Relaxed structures from a DFT study of Sb on Mo's site in free-standing monolayer 2H-MoTe2

They can include metastable forms and reference structures, such as a clean host or a free molecule. Learned potentials proposed many of the starting structures, and made any amorphous part.

A slab (Mo35SbTe72, charge +2, net moment 1 μB), relaxed in r2SCAN+rVV10:
108
Lattice="21.2375 0 0 -10.6187 18.3922 0 0 0 20" pbc="T T F"
Te -1.795 5.203 8.149
Te 1.796 5.203 8.149
Te -7.009 14.233 8.145
Te 7.009 14.232 8.145
Te -5.218 17.344 8.144
Te 5.218 17.343 8.144
Te 3.552 2.049 8.21
Te 7.091 2.043 8.21
Te 14.147 2.043 8.21
Te 17.686 2.049 8.21
Te 10.619 2.05 8.189
Te 0 2.288 8.222
Te 5.316 5.122 8.206
Te 8.852 5.109 8.204
Te 12.386 5.109 8.204
Te 15.922 5.121 8.207
Te -3.55 8.195 8.198
Te 0 8.194 8.221
Te 3.55 8.195 8.198
Te 7.085 8.169 8.192
Te 10.619 8.169 8.202
Te 14.152 8.169 8.193
Te -5.297 11.219 8.196
Te -1.763 11.244 8.193
Te 1.763 11.244 8.192
Te 5.297 11.219 8.196
Te 8.841 11.225 8.21
Te 12.397 11.226 8.21
Te -3.525 14.297 8.225
Te 0 14.3 8.191
Te 3.525 14.296 8.225
Te 10.619 14.29 8.21
Te -8.634 17.242 8.222
Te 8.633 17.242 8.222
Te -1.748 17.371 8.199
Te 1.748 17.371 8.199
Sb -0.001 0 9.998
Mo 10.619 0.02 10
Mo 5.318 3.075 10
Mo 8.863 3.06 10
Mo 12.375 3.06 10
Mo 15.919 3.074 10
Mo -1.862 3.25 10.001
Mo 1.863 3.25 10
Mo 0 6.12 10
Mo 7.082 6.14 10
Mo 10.619 6.13 10
Mo 14.156 6.14 10
Mo -3.531 6.159 10
Mo 3.532 6.159 10
Mo -1.783 9.215 10
Mo 1.783 9.215 10
Mo 5.324 9.189 10
Mo 8.842 9.184 10
Mo 12.396 9.184 10
Mo 15.913 9.189 10
Mo -3.532 12.238 10
Mo 3.532 12.237 10
Mo 10.619 12.249 10
Mo -7.047 12.256 10
Mo 0 12.264 10
Mo 7.048 12.256 10
Mo -8.731 15.146 10
Mo 8.731 15.146 10
Mo -5.327 15.335 10
Mo -1.745 15.332 10
Mo 1.746 15.331 10
Mo 5.327 15.335 9.999
Mo -6.868 18.382 10
Mo -3.526 18.366 10
Mo 3.526 18.367 10
Mo 6.868 18.382 10
Te 3.552 2.049 11.791
Te 7.091 2.043 11.79
Te 14.146 2.043 11.79
Te 17.686 2.049 11.791
Te 10.619 2.05 11.81
Te 0 2.288 11.778
Te 5.316 5.122 11.794
Te 8.852 5.109 11.796
Te 12.386 5.109 11.796
Te 15.922 5.121 11.794
Te -3.55 8.196 11.802
Te 0 8.194 11.779
Te 3.55 8.195 11.801
Te 7.085 8.169 11.807
Te 10.619 8.169 11.798
Te 14.152 8.169 11.808
Te -5.297 11.219 11.804
Te -1.763 11.244 11.807
Te 1.763 11.244 11.807
Te 5.297 11.219 11.803
Te 8.841 11.226 11.79
Te 12.396 11.226 11.79
Te -3.525 14.297 11.775
Te 0 14.3 11.808
Te 3.525 14.296 11.775
Te 10.619 14.29 11.79
Te -8.634 17.242 11.778
Te 8.634 17.242 11.777
Te -1.748 17.371 11.801
Te 1.748 17.371 11.801
Te -1.795 5.203 11.851
Te 1.796 5.203 11.851
Te -7.009 14.233 11.855
Te 7.009 14.233 11.854
Te -5.218 17.343 11.856
Te 5.218 17.343 11.856

A slab (Mo35SbTe72, charge +2, net moment 1 μB), relaxed in rev-vdW-DF2:
108
Lattice="21.2289 0 0 -10.6145 18.3848 0 0 0 20" pbc="T T F"
Te -1.798 5.205 8.138
Te 1.798 5.205 8.138
Te -6.996 14.221 8.123
Te 6.996 14.221 8.122
Te -5.211 17.337 8.13
Te 5.21 17.337 8.13
Te 7.088 2.042 8.196
Te 14.141 2.042 8.196
Te 3.552 2.05 8.188
Te 10.615 2.051 8.173
Te 17.678 2.05 8.189
Te 0 2.292 8.214
Te 5.313 5.121 8.194
Te 8.848 5.108 8.188
Te 12.381 5.108 8.188
Te 15.916 5.121 8.195
Te -3.548 8.197 8.18
Te 0 8.193 8.206
Te 3.548 8.196 8.18
Te 7.083 8.168 8.176
Te 10.615 8.169 8.188
Te 14.146 8.168 8.176
Te -5.292 11.214 8.181
Te -1.761 11.241 8.175
Te 1.761 11.241 8.175
Te 5.291 11.214 8.181
Te 8.838 11.228 8.197
Te 12.391 11.228 8.197
Te -3.519 14.291 8.21
Te 0 14.294 8.175
Te 3.519 14.291 8.21
Te 10.615 14.3 8.198
Te -8.611 17.225 8.213
Te 8.61 17.224 8.213
Te -1.744 17.365 8.181
Te 1.744 17.365 8.181
Mo 3.756 0.002 10.001
Mo 10.614 0.022 10
Mo 17.472 0.001 10.001
Mo 5.311 3.071 10
Mo 8.859 3.06 10
Mo 12.37 3.06 10
Mo 15.917 3.07 10.001
Mo -1.865 3.242 10.001
Mo 1.866 3.243 10.001
Mo 0 6.121 10
Mo 7.081 6.14 10
Mo 10.615 6.128 10
Mo 14.148 6.14 10
Mo -3.531 6.167 10.001
Mo 3.532 6.166 10
Mo -1.785 9.215 10
Mo 1.784 9.215 10
Mo 5.321 9.185 10
Mo 8.837 9.185 10
Mo 12.392 9.185 10
Mo 15.908 9.185 10
Mo -3.528 12.232 10
Mo 3.528 12.231 10
Mo -7.041 12.254 10
Mo 0 12.26 10
Mo 7.041 12.254 10
Mo 10.614 12.257 10
Mo -8.708 15.132 10
Mo 8.708 15.132 10
Mo -5.325 15.326 10
Mo -1.741 15.329 10
Mo 1.741 15.329 10
Mo 5.325 15.325 10
Mo -3.518 18.358 10
Mo 3.517 18.359 10
Sb 10.614 18.379 9.998
Te 7.088 2.042 11.804
Te 14.141 2.042 11.805
Te 3.552 2.05 11.813
Te 10.615 2.051 11.827
Te 17.677 2.05 11.813
Te 0 2.291 11.787
Te 5.313 5.121 11.807
Te 8.848 5.108 11.812
Te 12.381 5.108 11.813
Te 15.916 5.121 11.807
Te -3.548 8.197 11.821
Te 0 8.193 11.794
Te 3.548 8.196 11.82
Te 7.083 8.168 11.824
Te 10.614 8.169 11.812
Te 14.146 8.168 11.824
Te -5.292 11.214 11.82
Te -1.761 11.241 11.825
Te 1.761 11.241 11.825
Te 5.291 11.214 11.819
Te 8.838 11.228 11.803
Te 12.391 11.228 11.804
Te -3.519 14.291 11.79
Te 0 14.294 11.825
Te 3.519 14.291 11.79
Te 10.614 14.3 11.803
Te -8.611 17.225 11.787
Te 8.611 17.225 11.787
Te -1.744 17.365 11.82
Te 1.744 17.365 11.819
Te -1.797 5.205 11.863
Te 1.798 5.205 11.862
Te -6.996 14.221 11.878
Te 6.996 14.221 11.877
Te -5.211 17.337 11.87
Te 5.21 17.336 11.87

A slab (Mo80SbTe162, charge +2, net moment 1 μB), relaxed in r2SCAN+rVV10:
243
Lattice="31.8562 0 0 -15.9281 27.5883 0 0 0 20" pbc="T T F"
Te -12.312 23.421 8.15
Te 12.312 23.422 8.15
Te -10.516 26.538 8.148
Te 10.516 26.538 8.148
Te 7.102 2.046 8.212
Te 17.692 2.05 8.204
Te 24.754 2.046 8.213
Te 3.557 2.053 8.212
Te 10.638 2.052 8.197
Te 14.164 2.05 8.204
Te 21.219 2.052 8.198
Te 28.299 2.053 8.212
Te 0 2.296 8.225
Te 5.323 5.131 8.21
Te 8.863 5.117 8.207
Te 12.397 5.115 8.203
Te 15.928 5.114 8.201
Te 19.459 5.115 8.203
Te 22.994 5.117 8.207
Te 26.533 5.131 8.211
Te -1.799 5.215 8.152
Te 1.8 5.215 8.152
Te -3.562 8.214 8.201
Te 0 8.208 8.226
Te 3.562 8.214 8.201
Te 7.096 8.188 8.198
Te 10.629 8.179 8.202
Te 14.162 8.176 8.203
Te 17.695 8.176 8.203
Te 21.228 8.179 8.203
Te 24.761 8.188 8.199
Te 8.857 11.242 8.204
Te 12.393 11.236 8.202
Te 15.928 11.235 8.203
Te 19.463 11.236 8.202
Te 22.999 11.242 8.204
Te -5.319 11.255 8.204
Te -1.774 11.261 8.199
Te 1.774 11.261 8.199
Te 5.319 11.255 8.204
Te -7.082 14.304 8.201
Te -3.542 14.311 8.204
Te 0 14.312 8.206
Te 3.542 14.311 8.204
Te 7.082 14.304 8.201
Te 10.621 14.296 8.204
Te 14.159 14.293 8.203
Te 17.697 14.293 8.203
Te 21.235 14.296 8.204
Te 12.386 17.348 8.198
Te 19.471 17.349 8.198
Te -8.842 17.354 8.205
Te -5.306 17.366 8.203
Te -1.769 17.372 8.203
Te 1.769 17.372 8.203
Te 5.306 17.366 8.203
Te 8.842 17.354 8.204
Te 15.928 17.353 8.207
Te -10.597 20.396 8.2
Te -7.064 20.423 8.199
Te -3.535 20.434 8.206
Te 0 20.436 8.203
Te 3.535 20.434 8.206
Te 7.064 20.423 8.199
Te 10.597 20.397 8.2
Te 14.147 20.412 8.212
Te 17.709 20.412 8.212
Te -8.822 23.485 8.228
Te -5.291 23.495 8.198
Te -1.764 23.502 8.204
Te 1.764 23.502 8.204
Te 5.291 23.495 8.198
Te 8.822 23.485 8.228
Te 15.928 23.48 8.212
Te -13.939 26.438 8.225
Te 13.939 26.438 8.225
Te -7.038 26.568 8.201
Te -3.523 26.569 8.204
Te 0 26.57 8.201
Te 3.523 26.569 8.205
Te 7.037 26.568 8.201
Sb 0 0.002 10
Mo 10.641 0.014 10
Mo 14.167 0.005 10
Mo 17.689 0.005 10
Mo 21.215 0.014 10
Mo 5.324 3.078 10
Mo 8.872 3.066 10
Mo 12.395 3.072 10
Mo 15.928 3.074 10
Mo 19.462 3.072 10
Mo 22.985 3.066 10
Mo 26.532 3.077 10
Mo -1.867 3.258 10
Mo 1.868 3.258 10
Mo 0 6.127 10
Mo 7.09 6.15 10
Mo 10.63 6.138 10
Mo 14.163 6.134 10
Mo 17.693 6.134 10
Mo 21.226 6.138 10
Mo 24.766 6.15 10
Mo -3.536 6.171 10
Mo 3.536 6.171 10
Mo -1.791 9.225 10
Mo 1.791 9.225 10
Mo 5.332 9.213 10
Mo 8.859 9.198 10
Mo 12.394 9.197 10
Mo 15.928 9.196 10
Mo 19.462 9.197 10
Mo 22.998 9.198 10
Mo 26.524 9.212 10
Mo -3.543 12.269 10
Mo 0 12.267 10
Mo 3.543 12.269 10
Mo 7.088 12.267 10
Mo 10.626 12.257 10
Mo 14.16 12.255 10
Mo 17.696 12.255 10
Mo 21.23 12.257 10
Mo 24.769 12.267 10
Mo -5.314 15.325 10
Mo -1.772 15.33 10
Mo 1.772 15.33 10
Mo 5.314 15.325 10
Mo 8.849 15.316 10
Mo 12.391 15.317 10
Mo 15.928 15.312 10
Mo 19.465 15.317 10
Mo 23.007 15.316 10
Mo -7.074 18.387 10
Mo -3.539 18.389 10
Mo 0 18.393 10
Mo 3.539 18.389 10
Mo 7.074 18.387 10
Mo 10.618 18.365 10
Mo 14.147 18.371 10
Mo 17.709 18.371 10
Mo 21.238 18.365 10
Mo -12.352 21.442 10
Mo -8.836 21.423 10
Mo 8.836 21.423 10
Mo 12.352 21.442 10
Mo 15.928 21.438 10
Mo -5.307 21.457 10
Mo -1.766 21.459 10
Mo 1.766 21.459 10
Mo 5.307 21.457 10
Mo -14.04 24.338 10
Mo 14.039 24.338 10
Mo -10.628 24.528 10
Mo -7.044 24.528 10
Mo -3.533 24.522 10
Mo 0 24.529 10
Mo 3.533 24.522 10
Mo 7.044 24.528 10
Mo 10.628 24.528 10
Mo -12.17 27.578 10
Mo -8.823 27.563 10
Mo 8.823 27.563 10
Mo 12.17 27.578 10
Te 7.102 2.046 11.787
Te 24.754 2.046 11.788
Te 3.557 2.053 11.788
Te 10.638 2.052 11.802
Te 14.164 2.05 11.796
Te 17.692 2.05 11.796
Te 21.218 2.052 11.802
Te 28.299 2.053 11.788
Te 0 2.295 11.775
Te 5.323 5.131 11.789
Te 8.863 5.117 11.793
Te 12.397 5.115 11.797
Te 15.928 5.114 11.799
Te 19.459 5.115 11.797
Te 22.994 5.117 11.793
Te 26.533 5.131 11.79
Te -1.799 5.215 11.848
Te 1.8 5.215 11.848
Te -3.562 8.214 11.799
Te 0 8.208 11.774
Te 3.562 8.214 11.799
Te 7.096 8.188 11.801
Te 10.629 8.179 11.797
Te 14.162 8.176 11.797
Te 17.695 8.176 11.797
Te 21.227 8.179 11.798
Te 24.761 8.188 11.802
Te 8.857 11.242 11.796
Te 12.393 11.236 11.798
Te 15.928 11.235 11.797
Te 19.463 11.236 11.798
Te 22.999 11.242 11.796
Te -5.319 11.255 11.796
Te -1.774 11.261 11.801
Te 1.774 11.261 11.801
Te 5.319 11.255 11.796
Te -7.082 14.304 11.799
Te -3.542 14.311 11.796
Te 0 14.312 11.794
Te 3.542 14.311 11.796
Te 7.082 14.304 11.799
Te 10.621 14.296 11.796
Te 14.159 14.293 11.797
Te 17.697 14.293 11.797
Te 21.235 14.296 11.796
Te 12.385 17.348 11.802
Te 19.471 17.348 11.802
Te -8.841 17.354 11.796
Te -5.306 17.366 11.797
Te -1.769 17.372 11.797
Te 1.769 17.372 11.797
Te 5.306 17.366 11.797
Te 8.842 17.354 11.795
Te 15.928 17.353 11.793
Te -10.597 20.397 11.8
Te -7.064 20.423 11.801
Te -3.535 20.434 11.794
Te 0 20.436 11.797
Te 3.535 20.434 11.794
Te 7.064 20.423 11.801
Te 10.597 20.397 11.8
Te 14.147 20.412 11.788
Te 17.709 20.412 11.788
Te -8.822 23.485 11.771
Te -5.291 23.495 11.801
Te -1.764 23.502 11.796
Te 1.764 23.502 11.796
Te 5.291 23.495 11.802
Te 8.822 23.485 11.771
Te 15.928 23.48 11.788
Te -13.939 26.438 11.775
Te 13.939 26.438 11.775
Te -7.037 26.568 11.799
Te -3.523 26.569 11.795
Te 0 26.57 11.799
Te 3.523 26.569 11.795
Te 7.037 26.568 11.799
Te -12.312 23.422 11.85
Te 12.312 23.422 11.85
Te -10.516 26.538 11.852
Te 10.516 26.538 11.852

A slab (Mo35SbTe72, charge +1), relaxed in r2SCAN+rVV10:
108
Lattice="21.2375 0 0 -10.6187 18.3922 0 0 0 20" pbc="T T F"
Te 7.097 2.041 8.213
Te 10.62 2.048 8.198
Te 14.147 2.041 8.211
Te 17.693 2.042 8.218
Te 3.557 2.053 8.223
Te 0.013 2.279 8.222
Te 5.317 5.125 8.213
Te 8.853 5.11 8.204
Te 12.388 5.109 8.206
Te 15.925 5.118 8.21
Te -1.79 5.201 8.15
Te 1.801 5.215 8.16
Te -3.548 8.194 8.2
Te 0.001 8.197 8.221
Te 3.551 8.205 8.192
Te 7.085 8.172 8.198
Te 10.62 8.171 8.205
Te 14.154 8.17 8.196
Te -5.297 11.222 8.2
Te -1.765 11.242 8.193
Te 1.761 11.243 8.195
Te 5.292 11.219 8.195
Te 8.841 11.229 8.211
Te 12.396 11.23 8.209
Te -7.01 14.241 8.151
Te 6.999 14.228 8.152
Te -3.519 14.294 8.221
Te -0.001 14.295 8.195
Te 3.516 14.291 8.22
Te 10.616 14.297 8.217
Te 8.614 17.233 8.211
Te -8.641 17.263 8.223
Te -5.203 17.343 8.159
Te 5.203 17.338 8.152
Te -1.738 17.364 8.192
Te 1.744 17.364 8.195
Mo 10.621 0.006 10.001
Mo 5.327 3.075 10
Mo 8.864 3.068 10.001
Mo 12.382 3.064 10.001
Mo 15.921 3.071 10
Mo -1.845 3.247 9.999
Mo 1.846 3.251 9.999
Mo -0.003 6.132 10
Mo 7.09 6.141 10.001
Mo 10.62 6.13 10.001
Mo 14.156 6.139 10.001
Mo -3.53 6.158 10.001
Mo 3.539 6.187 10
Mo -1.783 9.216 10.001
Mo 1.787 9.217 10.001
Mo 5.317 9.194 10.001
Mo 8.845 9.189 10.001
Mo 12.396 9.188 10.001
Mo 15.917 9.189 10.001
Mo -3.528 12.24 10.001
Mo 3.529 12.239 10.001
Mo 7.04 12.246 10
Mo 10.621 12.25 10
Mo -7.051 12.255 10
Mo -0.003 12.259 10.001
Mo -8.731 15.17 9.999
Mo 8.721 15.155 9.999
Mo -5.31 15.323 10
Mo -1.743 15.331 10.001
Mo 1.745 15.328 10.001
Mo 5.306 15.324 10
Mo -6.881 18.363 9.999
Mo -3.492 18.363 10
Mo 3.508 18.365 10
Mo 6.868 18.363 9.999
Sb 10.601 18.385 9.995
Te 7.096 2.041 11.788
Te 10.62 2.048 11.803
Te 14.148 2.04 11.79
Te 17.693 2.041 11.781
Te 3.556 2.052 11.776
Te 0.013 2.277 11.774
Te 5.316 5.124 11.788
Te 8.853 5.11 11.798
Te 12.388 5.109 11.796
Te 15.925 5.118 11.791
Te -1.79 5.2 11.85
Te 1.801 5.214 11.84
Te -3.548 8.193 11.801
Te 0.001 8.196 11.78
Te 3.551 8.204 11.809
Te 7.085 8.172 11.803
Te 10.62 8.171 11.796
Te 14.154 8.171 11.805
Te -5.297 11.222 11.801
Te -1.765 11.242 11.808
Te 1.761 11.243 11.807
Te 5.292 11.22 11.806
Te 8.841 11.23 11.79
Te 12.396 11.23 11.791
Te -7.011 14.242 11.849
Te 7 14.228 11.846
Te -3.52 14.295 11.78
Te -0.001 14.295 11.806
Te 3.517 14.291 11.781
Te 10.615 14.298 11.781
Te 8.616 17.234 11.785
Te -8.643 17.264 11.773
Te -5.204 17.343 11.84
Te 5.204 17.338 11.847
Te -1.738 17.364 11.809
Te 1.744 17.364 11.806

A slab (Mo35SbTe72, charge +1, net moment 2 μB), relaxed in rev-vdW-DF2:
108
Lattice="21.2289 0 0 -10.6145 18.3848 0 0 0 20" pbc="T T F"
Te -1.797 5.207 8.137
Te 1.797 5.208 8.14
Te -7.004 14.225 8.137
Te 7.001 14.223 8.139
Te -5.206 17.337 8.14
Te 5.204 17.336 8.139
Te 3.548 2.048 8.199
Te 7.089 2.04 8.197
Te 10.614 2.048 8.181
Te 14.14 2.04 8.196
Te 17.682 2.046 8.2
Te 0.001 2.3 8.207
Te 5.311 5.119 8.197
Te 8.848 5.108 8.188
Te 12.381 5.108 8.189
Te 15.917 5.118 8.196
Te -3.548 8.196 8.179
Te -0.001 8.193 8.208
Te 3.547 8.197 8.178
Te 7.08 8.168 8.181
Te 10.614 8.168 8.189
Te 14.147 8.168 8.18
Te -5.291 11.214 8.179
Te -1.763 11.239 8.177
Te 1.76 11.239 8.178
Te 5.288 11.214 8.179
Te 8.836 11.225 8.196
Te 12.391 11.225 8.197
Te -3.52 14.288 8.208
Te -0.001 14.29 8.178
Te 3.517 14.287 8.207
Te 10.613 14.29 8.2
Te -8.623 17.235 8.207
Te 8.619 17.232 8.206
Te -1.742 17.358 8.178
Te 1.741 17.358 8.179
Mo 10.613 0.008 10
Sb 21.227 -0.001 10
Mo 5.315 3.069 10
Mo 8.857 3.065 10
Mo 12.373 3.063 10
Mo 15.912 3.068 10
Mo -1.855 3.249 10
Mo 1.855 3.248 10
Mo -0.001 6.123 10
Mo 7.082 6.138 10
Mo 10.614 6.128 10
Mo 14.147 6.138 10
Mo -3.532 6.17 10
Mo 3.532 6.174 10
Mo -1.786 9.213 10
Mo 1.785 9.213 10
Mo 5.313 9.188 10
Mo 8.839 9.183 10
Mo 12.389 9.183 10
Mo 15.913 9.187 10
Mo -7.037 12.241 10
Mo -3.528 12.231 10
Mo 3.527 12.232 10
Mo 7.034 12.239 10
Mo 10.613 12.246 10
Mo -0.002 12.256 10
Mo -8.728 15.154 10
Mo 8.725 15.153 10
Mo -5.312 15.322 10
Mo -1.743 15.324 10
Mo 1.742 15.323 10
Mo 5.308 15.321 10
Mo -6.874 18.367 10
Mo -3.502 18.356 10
Mo 3.502 18.357 10
Mo 6.871 18.364 10
Te 3.548 2.048 11.8
Te 7.089 2.04 11.803
Te 10.614 2.048 11.819
Te 14.14 2.04 11.804
Te 17.682 2.046 11.8
Te 0.001 2.3 11.793
Te 5.311 5.119 11.803
Te 8.848 5.108 11.812
Te 12.381 5.108 11.811
Te 15.917 5.118 11.804
Te -3.548 8.196 11.821
Te -0.001 8.193 11.793
Te 3.547 8.197 11.823
Te 7.08 8.168 11.819
Te 10.614 8.168 11.812
Te 14.147 8.168 11.82
Te -5.291 11.214 11.821
Te -1.763 11.239 11.823
Te 1.76 11.239 11.823
Te 5.288 11.214 11.822
Te 8.836 11.225 11.804
Te 12.391 11.225 11.804
Te -3.52 14.288 11.793
Te -0.001 14.29 11.823
Te 3.517 14.287 11.794
Te 10.613 14.29 11.8
Te -8.623 17.235 11.793
Te 8.619 17.232 11.794
Te -1.742 17.358 11.823
Te 1.741 17.358 11.822
Te -1.797 5.206 11.863
Te 1.797 5.208 11.86
Te -7.004 14.225 11.863
Te 7.001 14.223 11.861
Te -5.206 17.337 11.86
Te 5.204 17.336 11.862

A slab (Mo80SbTe162, charge +1, net moment 2 μB), relaxed in r2SCAN+rVV10:
243
Lattice="31.8562 0 0 -15.9281 27.5883 0 0 0 20" pbc="T T F"
Te 7.105 2.044 8.211
Te 10.637 2.049 8.201
Te 14.164 2.048 8.204
Te 17.692 2.048 8.204
Te 21.218 2.049 8.201
Te 24.751 2.044 8.212
Te 3.556 2.053 8.226
Te 28.3 2.052 8.227
Te 0 2.296 8.219
Te 5.323 5.132 8.212
Te 8.861 5.116 8.206
Te 12.396 5.114 8.204
Te 15.928 5.113 8.203
Te 19.46 5.114 8.204
Te 22.995 5.116 8.206
Te 26.533 5.131 8.212
Te -1.8 5.224 8.16
Te 1.8 5.225 8.16
Te -3.561 8.221 8.199
Te 0 8.217 8.222
Te 3.56 8.221 8.198
Te 7.093 8.188 8.201
Te 10.627 8.178 8.204
Te 14.161 8.176 8.204
Te 17.695 8.176 8.204
Te 21.229 8.178 8.204
Te 24.763 8.188 8.202
Te 8.855 11.243 8.204
Te 12.392 11.238 8.203
Te 15.928 11.236 8.204
Te 19.464 11.238 8.204
Te 23 11.243 8.205
Te -5.318 11.257 8.205
Te -1.773 11.265 8.2
Te 1.773 11.265 8.2
Te 5.318 11.258 8.204
Te -7.08 14.305 8.202
Te -3.541 14.313 8.203
Te 0 14.315 8.205
Te 3.54 14.313 8.203
Te 7.079 14.305 8.202
Te 10.619 14.298 8.204
Te 14.159 14.296 8.205
Te 17.697 14.296 8.205
Te 21.237 14.298 8.205
Te -8.838 17.354 8.204
Te -5.303 17.365 8.203
Te -1.768 17.371 8.203
Te 1.767 17.371 8.203
Te 5.303 17.365 8.203
Te 8.838 17.354 8.204
Te 12.384 17.351 8.202
Te 15.928 17.356 8.207
Te 19.472 17.351 8.202
Te -10.589 20.394 8.199
Te -7.059 20.42 8.2
Te -3.531 20.43 8.205
Te 0 20.433 8.203
Te 3.531 20.431 8.205
Te 7.058 20.42 8.2
Te 10.588 20.394 8.199
Te 14.145 20.413 8.212
Te 17.71 20.413 8.212
Te -12.304 23.417 8.16
Te 12.303 23.417 8.161
Te -8.812 23.479 8.222
Te -5.286 23.491 8.199
Te -1.763 23.498 8.203
Te 1.762 23.498 8.203
Te 5.285 23.491 8.2
Te 8.811 23.479 8.222
Te 15.928 23.483 8.227
Te -13.939 26.44 8.219
Te 13.938 26.439 8.219
Te -10.503 26.535 8.16
Te 10.502 26.534 8.161
Te -7.028 26.561 8.198
Te -3.52 26.565 8.204
Te 0 26.567 8.201
Te 3.519 26.565 8.204
Te 7.028 26.561 8.198
Sb -0.001 -0.001 10
Mo 10.646 0.006 9.999
Mo 14.168 0.003 10
Mo 17.688 0.003 10
Mo 21.209 0.006 10
Mo 5.333 3.079 9.999
Mo 8.872 3.068 9.999
Mo 12.398 3.07 10
Mo 15.928 3.071 10
Mo 19.458 3.07 10
Mo 22.984 3.068 10
Mo 26.523 3.079 10
Mo -1.845 3.26 10
Mo 1.845 3.26 10
Mo 0 6.149 10
Mo 7.093 6.149 10
Mo 10.628 6.136 10
Mo 14.162 6.134 10
Mo 17.694 6.134 10
Mo 21.228 6.136 10
Mo 24.763 6.149 10
Mo -3.544 6.187 10
Mo 3.544 6.188 10
Mo -1.791 9.232 10
Mo 1.79 9.232 10
Mo 5.328 9.217 10
Mo 8.858 9.202 10
Mo 12.394 9.198 10
Mo 15.928 9.196 10
Mo 19.462 9.198 10
Mo 22.998 9.201 10
Mo 26.527 9.217 10
Mo -3.542 12.274 10
Mo 0 12.272 10
Mo 3.542 12.274 10
Mo 7.086 12.269 10
Mo 10.624 12.258 10
Mo 14.159 12.256 10
Mo 17.696 12.256 10
Mo 21.232 12.258 10
Mo 24.769 12.269 10
Mo -5.311 15.326 10
Mo -1.771 15.332 10
Mo 1.771 15.332 10
Mo 5.31 15.326 10
Mo 8.846 15.317 10
Mo 12.388 15.316 10
Mo 15.928 15.316 10
Mo 19.468 15.316 10
Mo 23.01 15.317 10
Mo -7.07 18.384 10
Mo -3.536 18.388 10
Mo 0 18.392 10
Mo 3.535 18.388 10
Mo 7.069 18.383 10
Mo 10.61 18.365 10
Mo 14.149 18.371 10
Mo 17.706 18.371 10
Mo 21.246 18.365 10
Mo -12.342 21.425 10
Mo -8.828 21.422 10
Mo 8.828 21.421 10
Mo 12.341 21.425 10
Mo 15.928 21.43 10
Mo -5.3 21.452 10
Mo -1.765 21.456 10
Mo 1.764 21.456 10
Mo 5.299 21.452 10
Mo -14.028 24.36 10
Mo 14.027 24.36 10
Mo -10.603 24.514 10
Mo -7.038 24.523 10
Mo -3.528 24.518 10
Mo 0 24.524 10
Mo 3.527 24.519 10
Mo 7.037 24.523 10
Mo 10.602 24.513 10
Mo -12.183 27.556 10
Mo -8.797 27.564 9.999
Mo 8.796 27.564 10
Mo 12.182 27.556 10
Te 7.105 2.044 11.787
Te 10.637 2.049 11.798
Te 14.164 2.047 11.796
Te 17.692 2.047 11.796
Te 21.218 2.049 11.799
Te 24.751 2.044 11.788
Te 3.556 2.053 11.773
Te 28.301 2.052 11.773
Te 0 2.296 11.781
Te 5.323 5.131 11.788
Te 8.861 5.116 11.794
Te 12.396 5.114 11.795
Te 15.928 5.113 11.797
Te 19.46 5.114 11.796
Te 22.995 5.116 11.794
Te 26.533 5.131 11.788
Te -1.8 5.224 11.84
Te 1.8 5.225 11.839
Te -3.56 8.22 11.802
Te 0 8.217 11.778
Te 3.56 8.221 11.802
Te 7.093 8.188 11.798
Te 10.627 8.178 11.796
Te 14.161 8.176 11.796
Te 17.695 8.176 11.796
Te 21.229 8.178 11.796
Te 24.763 8.187 11.799
Te 8.855 11.243 11.796
Te 12.392 11.237 11.797
Te 15.928 11.236 11.797
Te 19.464 11.237 11.797
Te 23 11.243 11.796
Te -5.318 11.257 11.796
Te -1.773 11.265 11.8
Te 1.773 11.265 11.8
Te 5.318 11.257 11.796
Te -7.08 14.305 11.799
Te -3.541 14.313 11.797
Te 0 14.315 11.795
Te 3.54 14.313 11.797
Te 7.079 14.305 11.799
Te 10.619 14.298 11.796
Te 14.159 14.296 11.796
Te 17.697 14.296 11.796
Te 21.237 14.298 11.796
Te -8.838 17.354 11.796
Te -5.303 17.365 11.797
Te -1.768 17.371 11.797
Te 1.767 17.371 11.797
Te 5.303 17.365 11.797
Te 8.838 17.354 11.796
Te 12.384 17.351 11.799
Te 15.928 17.356 11.794
Te 19.472 17.351 11.799
Te -10.589 20.395 11.802
Te -7.059 20.42 11.8
Te -3.531 20.431 11.795
Te 0 20.433 11.797
Te 3.531 20.431 11.795
Te 7.058 20.42 11.801
Te 10.588 20.394 11.802
Te 14.145 20.413 11.788
Te 17.71 20.413 11.788
Te -12.304 23.417 11.84
Te 12.303 23.417 11.84
Te -8.812 23.48 11.777
Te -5.286 23.491 11.8
Te -1.763 23.498 11.797
Te 1.762 23.498 11.797
Te 5.285 23.491 11.8
Te 8.811 23.479 11.778
Te 15.928 23.483 11.774
Te -13.939 26.44 11.781
Te 13.938 26.439 11.781
Te -10.503 26.535 11.839
Te 10.503 26.534 11.84
Te -7.028 26.561 11.801
Te -3.52 26.565 11.795
Te 0 26.567 11.798
Te 3.519 26.565 11.796
Te 7.028 26.561 11.802
